Relaxed structures from a DFT study of HF adsorbed on Si(100)-(2×1), with one Cl on each dimer atom

They can include metastable forms and reference structures, such as a clean host or a free molecule. Learned potentials proposed many of the starting structures, and made any amorphous part.

A slab (Cl8FH17Si56), relaxed in r2SCAN+rVV10 with the first 32 atoms held:
82
Lattice="10.8715 0 0 0 10.8715 0 0 0 28" pbc="T T F"
H 0.805 0.805 5.004
H 6.24 0.804 5
H 1.913 1.913 5.004
H 7.35 1.914 5
H 3.523 3.523 5.004
H 8.958 3.522 5
H 4.63 4.63 5.004
H 10.068 4.632 5
H 0.804 6.24 5
H 6.241 6.241 5.004
H 7.348 7.348 5.004
H 1.914 7.35 5
H 3.522 8.958 5
H 8.959 8.959 5.004
H 4.632 10.068 5
H 10.066 10.066 5.004
Si 0 0 5.927
Si 5.436 0 5.927
Si 2.718 2.718 5.927
Si 8.154 2.718 5.927
Si 0 5.436 5.927
Si 5.436 5.436 5.927
Si 2.718 8.154 5.927
Si 8.154 8.154 5.927
Si 4.077 1.359 7.286
Si 9.513 1.359 7.286
Si 1.359 4.077 7.286
Si 6.795 4.077 7.286
Si 4.077 6.795 7.286
Si 9.513 6.795 7.286
Si 1.359 9.513 7.286
Si 6.795 9.513 7.286
Si 8.132 0.024 8.643
Si 5.458 2.698 8.644
Si 10.848 2.741 8.644
Si 8.175 5.414 8.643
Si 2.698 5.456 8.644
Si 0.021 8.133 8.643
Si 5.416 8.174 8.644
Si 2.738 10.852 8.642
Si 1.358 1.361 9.923
Si 4.082 4.08 9.928
Si 6.794 6.791 9.927
Si 9.514 9.516 9.924
Si 6.803 1.368 10.079
Si 9.504 4.072 10.081
Si 1.355 6.79 10.075
Si 4.079 9.517 10.074
Si 10.868 0.007 11.249
Si 2.717 2.72 11.244
Si 8.157 8.153 11.243
Si 5.444 5.43 11.259
Si 5.439 0.011 11.468
Si 8.149 2.724 11.497
Si 10.864 5.43 11.474
Si 2.717 8.153 11.46
Si 9.587 1.303 12.748
Si 4.016 1.43 12.724
Si 1.417 4.007 12.726
Si 4.136 6.735 12.714
Si 9.439 6.853 12.729
Si 6.855 9.449 12.716
Si 1.298 9.573 12.71
Si 6.726 4.145 12.769
Si 2.232 0.484 13.928
Si 3.202 4.951 13.931
Si 5.923 7.664 13.931
Si 10.385 8.64 13.931
Si 8.675 10.342 13.911
Si 0.534 2.199 13.958
Si 4.901 3.235 13.957
Si 7.638 5.964 13.965
F 8.136 2.7 14.812
H 8.041 1.995 15.427
Cl 0.169 2.666 15.932
Cl 5.253 2.741 15.931
Cl 2.7 5.479 15.857
Cl 8.122 5.612 15.933
Cl 0.01 8.174 15.874
Cl 5.415 8.183 15.86
Cl 2.731 10.827 15.855
Cl 8.178 10.785 15.902

A slab (Cl8FH17Si56), relaxed in r2SCAN+rVV10 with the first 32 atoms held:
82
Lattice="10.8715 0 0 0 10.8715 0 0 0 28" pbc="T T F"
H 0.805 0.805 5.004
H 6.24 0.804 5
H 1.913 1.913 5.004
H 7.35 1.914 5
H 3.523 3.523 5.004
H 8.958 3.522 5
H 4.63 4.63 5.004
H 10.068 4.632 5
H 0.804 6.24 5
H 6.241 6.241 5.004
H 7.348 7.348 5.004
H 1.914 7.35 5
H 3.522 8.958 5
H 8.959 8.959 5.004
H 4.632 10.068 5
H 10.066 10.066 5.004
Si 0 0 5.927
Si 5.436 0 5.927
Si 2.718 2.718 5.927
Si 8.154 2.718 5.927
Si 0 5.436 5.927
Si 5.436 5.436 5.927
Si 2.718 8.154 5.927
Si 8.154 8.154 5.927
Si 4.077 1.359 7.286
Si 9.513 1.359 7.286
Si 1.359 4.077 7.286
Si 6.795 4.077 7.286
Si 4.077 6.795 7.286
Si 9.513 6.795 7.286
Si 1.359 9.513 7.286
Si 6.795 9.513 7.286
Si 8.132 0.022 8.643
Si 5.457 2.696 8.643
Si 10.85 2.74 8.643
Si 8.176 5.415 8.643
Si 2.696 5.458 8.642
Si 0.022 8.132 8.643
Si 5.414 8.176 8.642
Si 2.74 10.85 8.643
Si 1.359 1.36 9.923
Si 4.076 4.077 9.922
Si 6.794 6.795 9.922
Si 9.512 9.512 9.922
Si 6.795 1.359 10.077
Si 9.514 4.078 10.077
Si 1.36 6.795 10.078
Si 4.077 9.512 10.078
Si 2.719 2.718 11.245
Si 5.434 5.437 11.242
Si 8.155 8.153 11.245
Si 0.001 10.87 11.245
Si 5.436 0 11.474
Si 8.152 2.721 11.472
Si 0.001 5.436 11.475
Si 2.719 8.153 11.475
Si 9.578 1.297 12.722
Si 4.013 1.426 12.726
Si 1.427 4.013 12.725
Si 6.727 4.145 12.721
Si 4.144 6.729 12.727
Si 9.446 6.859 12.726
Si 6.858 9.445 12.725
Si 1.295 9.578 12.726
Si 2.218 0.502 13.939
Si 0.507 2.213 13.932
Si 4.937 3.22 13.941
Si 3.224 4.931 13.942
Si 7.652 5.935 13.943
Si 5.942 7.647 13.942
Si 10.371 8.654 13.938
Si 8.662 10.366 13.927
Cl 2.71 0.011 15.875
Cl 0.005 2.709 15.872
Cl 5.452 2.727 15.868
Cl 2.723 5.425 15.874
Cl 8.145 5.415 15.867
Cl 5.445 8.148 15.874
Cl 10.858 8.164 15.876
Cl 8.154 10.843 15.879
H 8.463 2.169 17.019
F 8.198 2.66 17.758
